Relaxed structures: amorphous Fe58B21Co16Zr5

A learned potential made each cell by melting and quenching, and DFT then relaxed it at 0 K.

A cell of the glass, with its volume free (B20Co16Fe57Zr5), relaxed in r2SCAN:
98
Lattice="10.2325 0 0 0 10.2325 0 0 0 10.2325" pbc="T T T"
B 1.967 7.045 0.015
B 3.012 1.483 0.128
Zr 7.03 8 0.306
Fe 1.303 0.337 0.444
Fe 5.178 1.772 0.414
Fe 2.866 5.089 0.356
Fe 5.215 5.893 0.484
B 4.543 3.827 0.736
B 9.008 6.091 0.92
B 1.246 8.323 0.948
Zr 3.791 9.521 1.006
Fe 6.526 3.857 1.136
Fe 9.251 3.893 1.175
B 1.238 4.011 1.402
Fe 2.969 2.798 1.67
Fe 0.799 6.066 1.667
Co 7.817 2.003 1.764
Zr 9.151 9.952 1.797
Co 3.016 7.006 1.917
Fe 6.391 0.198 1.962
Fe 7.188 5.934 1.969
Co 0.505 2.077 2.086
Co 9.351 7.552 2.311
Co 5.275 7.363 2.433
Fe 4.734 4.888 2.646
Fe 1.339 9.4 2.662
Fe 5.051 2.456 2.83
B 0.379 4.191 2.965
Fe 2.401 4.779 3.114
B 5.359 9.122 3.1
Fe 8.988 5.454 3.289
Co 6.959 3.943 3.422
Fe 7.371 8.31 3.411
Fe 2.775 1.113 3.467
B 6.907 1.846 3.557
Fe 9.018 2.819 3.745
Fe 3.446 8.835 3.717
Co 5.42 0.463 4.191
Fe 0.274 0.922 4.174
B 3.407 3.219 4.202
Zr 1.244 7.001 4.168
Fe 3.962 6.558 4.255
Co 1.399 2.956 4.387
Fe 6.532 6.226 4.42
Fe 9.551 8.856 4.396
Fe 8.097 0.574 4.637
B 4.144 1.836 5.015
B 3.543 0.043 5.118
Fe 5.042 4.406 5.097
Co 0.14 4.707 5.097
Fe 5.58 8.469 5.172
Fe 1.575 9.478 5.163
Fe 7.988 4.424 5.422
Fe 8.893 6.761 5.494
Fe 6.375 2.28 5.602
B 6.539 0.107 5.846
Fe 2.718 5.118 5.76
B 5.067 6.508 6.006
Fe 2.143 1.315 6.14
Co 9.512 2.501 6.163
Fe 7.871 8.864 6.311
Co 9.873 0.063 6.366
B 0.913 6.02 6.435
Fe 4.761 0.397 6.65
Zr 3.189 8.073 6.699
Fe 3.788 2.979 6.842
B 5.641 3.823 7.005
Co 6.659 5.647 7.023
Fe 0.191 7.994 7.038
Fe 1.236 3.79 7.191
B 1.452 9.801 7.249
Fe 7.872 0.931 7.461
Fe 7.588 3.447 7.491
Fe 9.433 5.331 7.459
Fe 5.719 7.869 7.558
Fe 4.178 5.492 7.769
Fe 8.107 7.28 8.113
Fe 0.558 1.237 8.15
Fe 5.645 1.899 8.154
Fe 1.778 6.306 8.25
B 7.181 9.216 8.319
Fe 2.988 0.664 8.52
Fe 9.531 3.258 8.67
B 2.36 4.434 8.715
Co 9.176 9.511 8.819
B 6.034 6.343 8.89
Fe 5.134 9.767 8.851
Fe 1.664 8.795 9.03
Fe 5.681 4.178 9.091
Co 3.618 3.054 9.236
Co 3.962 7.406 9.433
Fe 7.891 5.268 9.581
Co 7.486 2.685 9.66
Fe 0.431 5.118 9.768
Fe 9.974 7.468 9.834
Fe 7.184 0.407 9.899
Fe 1.339 2.791 9.928
Fe 9.411 1.45 10.162

A cell of the glass, with its volume free (B22Co16Fe59Zr5), relaxed in r2SCAN:
102
Lattice="10.3208 0 0 0 10.3208 0 0 0 10.3208" pbc="T T T"
Co 1.283 9.457 0.01
Fe 2.272 3.161 0.127
Fe 7.17 7.06 0.214
Fe 4.209 1.774 0.435
Fe 0.877 5.61 0.422
Co 5.378 8.564 0.366
Fe 7.721 9.651 0.395
Co 6.659 1.799 0.46
Fe 10.168 3.261 0.462
B 8.684 1.526 0.602
Fe 9.624 7.822 0.581
Co 3.154 7.45 0.735
Fe 3.502 9.866 0.812
Fe 5.237 3.969 0.99
B 7.037 5.158 1.065
Co 8.063 3.472 1.511
Fe 3.155 5.201 1.465
Fe 5.294 6.371 1.544
Fe 9.891 10.145 1.48
Fe 1.736 1.218 1.611
B 9.701 4.913 1.622
Fe 5.67 0.091 1.902
Fe 1.727 8.661 2.246
Co 1.279 4.039 2.287
Fe 8.266 6.313 2.42
Fe 7.039 8.437 2.386
Fe 9.892 2.044 2.509
Fe 7.823 0.827 2.58
Fe 3.491 2.97 2.553
Fe 5.796 2.411 2.693
Fe 0.585 6.468 2.683
Co 4.421 8.436 2.666
Fe 3.589 0.569 3.011
B 4.659 4.841 3.022
Co 6.719 4.592 3.083
Fe 9.381 8.524 3.222
Fe 3.142 6.591 3.472
B 9.433 0.149 3.643
B 7.776 2.738 3.563
Fe 1.12 0.072 3.846
Co 1.61 2.354 3.836
Fe 5.877 6.735 3.83
Zr 9.565 4.315 4.003
B 9.304 6.744 4.311
B 7.736 7.618 4.289
B 1.465 5.519 4.414
Co 5.403 9.669 4.431
Fe 3.169 4.378 4.467
Fe 2.95 9.011 4.522
Fe 6.475 1.465 4.73
Fe 0.871 7.789 4.674
Fe 9.487 1.802 4.841
Fe 7.783 9.739 4.819
Fe 5.43 3.89 4.878
B 4.505 7.782 4.893
Fe 7.573 5.765 5.268
B 1.128 1.255 5.511
Zr 3.607 1.477 5.577
Co 9.972 9.834 5.722
Fe 7.673 3.303 5.812
Fe 1.373 3.567 5.812
Fe 5.115 6.058 5.961
Fe 0.053 5.796 6.055
Fe 8.923 7.718 6.207
Co 6.48 8.11 6.185
Zr 2.589 6.598 6.406
B 5.654 2.557 6.5
B 9.654 3.374 6.508
Fe 4.274 8.905 6.648
Fe 1.891 9.817 6.566
Co 8.406 1.124 6.739
Fe 6.088 0.358 6.756
B 0.605 8.105 6.796
Fe 3.796 3.976 6.941
B 7.925 9.464 7.119
B 6.948 6.397 7.15
Fe 0.38 1.57 7.317
Fe 6.184 4.42 7.392
Fe 8.639 5.137 7.443
B 6.985 2.393 7.65
Fe 2.652 2.071 8.199
Fe 9.915 9.484 8.188
Zr 0.87 4.212 8.337
Co 2.142 8.306 8.404
B 1.605 0.174 8.516
Co 5.218 1.903 8.499
Fe 0.138 6.854 8.458
Fe 8.117 7.717 8.463
Fe 6.158 9.148 8.546
Fe 8.857 2.858 8.575
Zr 4.956 6.749 8.709
Fe 3.842 10.148 8.661
B 7.206 5.813 8.764
Fe 7.66 0.73 8.874
Co 4.088 4.051 9.23
Fe 2.59 5.937 9.264
Fe 6.894 3.86 9.569
Fe 0.093 1.193 9.717
B 2.32 0.969 9.947
B 5.625 0.226 10.01
Fe 8.849 5.389 10.017
B 1.325 7.485 10.119

A cell of the glass, with its volume free (B20Co16Fe57Zr5), relaxed in r2SCAN:
98
Lattice="10.2208 0 0 0 10.2208 0 0 0 10.2208" pbc="T T T"
B 10.213 2.906 0.048
Co 4.854 2.917 0.349
Fe 5.288 9.003 0.452
Fe 1.228 1.15 0.559
Co 3.281 10.165 0.559
Fe 9.726 9.384 0.874
Co 7.496 0.046 1.098
Fe 7.089 2.533 1.091
Fe 8.577 4.616 1.114
Fe 3.801 4.736 1.244
B 1.754 5.128 1.173
Zr 7.463 7.437 1.203
Fe 1.63 8.503 1.247
Co 0.138 6.477 1.502
Fe 9.271 1.796 1.591
Co 5.208 0.891 1.78
Fe 0.41 3.686 2.025
Fe 6.207 4.922 1.97
Zr 3.857 7.168 2.108
Zr 2.869 2.455 2.431
B 9.095 0.129 2.742
Fe 0.993 0.091 2.88
Fe 3.409 9.774 2.92
Fe 5.755 9.08 2.956
Fe 5.477 2.887 3.086
Fe 9.686 8.24 3.062
B 7.794 9.206 3.066
Fe 7.228 1.046 3.204
Fe 1.868 5.286 3.179
B 6.169 6.51 3.245
Fe 8.44 6.014 3.285
Zr 8.042 3.526 3.646
B 0.279 6.4 3.569
Fe 4.425 4.893 3.753
Fe 1.854 7.876 3.817
B 1.02 3.267 4.012
Fe 9.888 1.645 4.227
Fe 4.67 1.027 4.471
B 3.922 2.909 4.635
B 3.105 6.229 4.602
Fe 4.791 7.311 4.554
Fe 7.312 7.722 4.622
B 6.82 9.772 4.604
Co 10.132 4.766 4.724
Fe 2.172 1.53 4.85
Fe 8.916 9.755 4.772
B 3.024 9.729 4.879
Co 6.495 5.413 4.984
Fe 2.468 4.162 5.114
Fe 9.765 7.218 5.306
Fe 7.273 1.357 5.548
B 8.398 5.488 5.54
Fe 0.948 9.404 5.474
Fe 5.698 3.242 5.617
Fe 5.124 9.342 5.711
Co 1.563 6.236 5.921
Fe 3.024 8.05 6.133
Co 0.646 2.932 6.152
Co 8.152 3.337 6.307
Fe 4.238 5.313 6.388
Co 7.473 9.346 6.636
Fe 5.625 7.318 6.748
Fe 2.935 0.355 6.758
Fe 9.763 0.662 6.842
B 9.583 8.767 6.785
Fe 3.367 2.773 6.852
Fe 8.183 7.117 6.98
Fe 5.259 1.011 7.105
Fe 9.696 4.934 7.208
Fe 6.961 5.092 7.384
B 9.412 2.54 7.646
Fe 1.872 4.712 7.733
Fe 0.452 7.063 7.843
Co 5.5 3.176 7.949
Fe 7.574 1.237 8.082
Fe 3.267 6.883 8.1
B 6.162 9.565 8.104
B 5.234 5.92 8.221
Fe 1.121 2.201 8.361
Fe 4.181 9.183 8.362
Zr 1.409 9.397 8.7
Fe 6.596 7.519 8.834
Fe 8.888 8.866 8.826
Fe 3.919 4.547 8.947
Fe 3.392 1.536 9.018
Fe 8.485 3.543 9.132
Fe 8.613 6.207 9.225
Co 9.444 1.103 9.424
B 6.645 2.713 9.41
Co 5.701 0.887 9.562
B 7.087 9.452 9.576
Fe 0.313 4.913 9.69
Fe 6.421 4.924 9.796
B 0.097 7.512 9.942
Co 2.032 6.565 9.989
Co 4.747 6.679 10.048
B 3.319 8.169 10.005
Fe 2.146 3.465 10.114

A cell of the glass, with its volume free (B22Co16Fe59Zr5), relaxed in r2SCAN:
102
Lattice="10.3227 0 0 0 10.3227 0 0 0 10.3227" pbc="T T T"
B 5.645 5.123 0.004
B 1.229 8.516 0.062
Co 7.474 6.727 0.34
Fe 3.444 8.443 0.284
Fe 1.89 0.155 0.354
Zr 5.918 2.56 0.354
Fe 1.645 2.622 0.56
Fe 1.069 4.905 0.73
Fe 4.781 0.067 0.771
B 8.382 2.823 0.904
Fe 9.915 1.28 0.981
Fe 0.157 7.047 0.997
B 6.793 4.838 1.212
Fe 8.809 4.952 1.261
Co 5.328 6.857 1.549
Fe 2.967 6.281 1.615
Fe 6.617 8.841 1.629
Co 7.743 0.884 1.659
B 2.946 4.145 1.829
Fe 3.62 1.949 1.905
Co 4.974 4.427 2.049
Fe 1.781 8.546 2.005
B 3.155 10.188 2.072
Fe 10.17 3.28 2.344
B 10.224 5.566 2.51
Fe 9.993 9.461 2.46
B 1.903 3.018 2.559
Fe 8.715 7.311 2.642
Fe 1.359 0.876 2.671
Fe 5.686 0.731 2.826
Fe 7.427 3.225 2.841
Fe 4.149 8.53 2.893
B 9.356 1.273 3.039
Fe 6.927 5.814 3.047
B 5.356 2.748 3.072
Fe 1.728 5.01 3.412
B 2.476 7.183 3.458
Fe 7.861 9.466 3.495
Co 3.578 3.449 3.844
Co 4.253 6.111 3.832
Co 9.059 4.914 3.985
Co 6.15 7.81 4.041
Fe 3.549 0.394 4.135
Fe 0.36 6.871 4.094
Co 1.411 2.521 4.329
Fe 1.578 8.929 4.259
Fe 7.593 1.281 4.35
B 9.591 8.58 4.405
Co 5.822 4.324 4.463
Fe 10 0.258 4.741
Fe 9.562 2.773 4.714
B 1.639 0.654 4.845
Co 5.763 9.976 4.93
Fe 5.287 2.065 5.16
Fe 4.036 8.384 5.436
Fe 2.416 6.498 5.454
Zr 8.166 6.809 5.575
Fe 7.557 3.234 5.658
Co 1.07 4.319 5.725
Co 8.048 9.529 5.779
Fe 2.938 2.003 5.939
Fe 3.74 4.306 6.025
B 8.784 1.373 6.091
Fe 5.35 6.211 6.078
B 9.337 4.606 6.204
Fe 2.3 9.759 6.301
Fe 0.068 8.515 6.379
B 5.774 3.883 6.498
B 4.429 0.309 6.551
Fe 0.636 1.475 6.621
Fe 0.576 6.258 6.904
Fe 6.876 1.075 6.956
Fe 6.11 8.818 7.026
Fe 7.469 4.897 7.21
B 2.008 7.76 7.218
Fe 4.668 2.348 7.524
Co 9.204 0.108 7.637
Fe 9.101 2.954 7.601
Fe 3.435 6.211 7.631
B 6.755 3.008 7.913
Fe 2.75 0.805 8.007
Fe 8.286 8.111 7.972
Fe 3.825 8.617 8.007
Zr 1.853 3.7 8.201
Fe 5.138 4.472 8.383
Fe 6.484 6.601 8.365
Fe 1.164 9.246 8.496
B 7.327 9.972 8.581
Fe 5.346 0.393 8.664
Zr 9.477 5.832 8.937
Fe 0.39 1.275 9.036
Fe 8.087 1.555 9.372
Fe 1.853 6.746 9.392
B 3.569 10.123 9.496
Fe 7.517 4.217 9.558
Fe 3.571 1.985 9.735
Co 4.436 6.649 9.678
Fe 5.987 8.552 9.668
Co 9.863 3.362 9.953
Fe 3.559 4.495 10.246
B 6.791 0.09 10.283
Zr 9.034 9.174 10.258
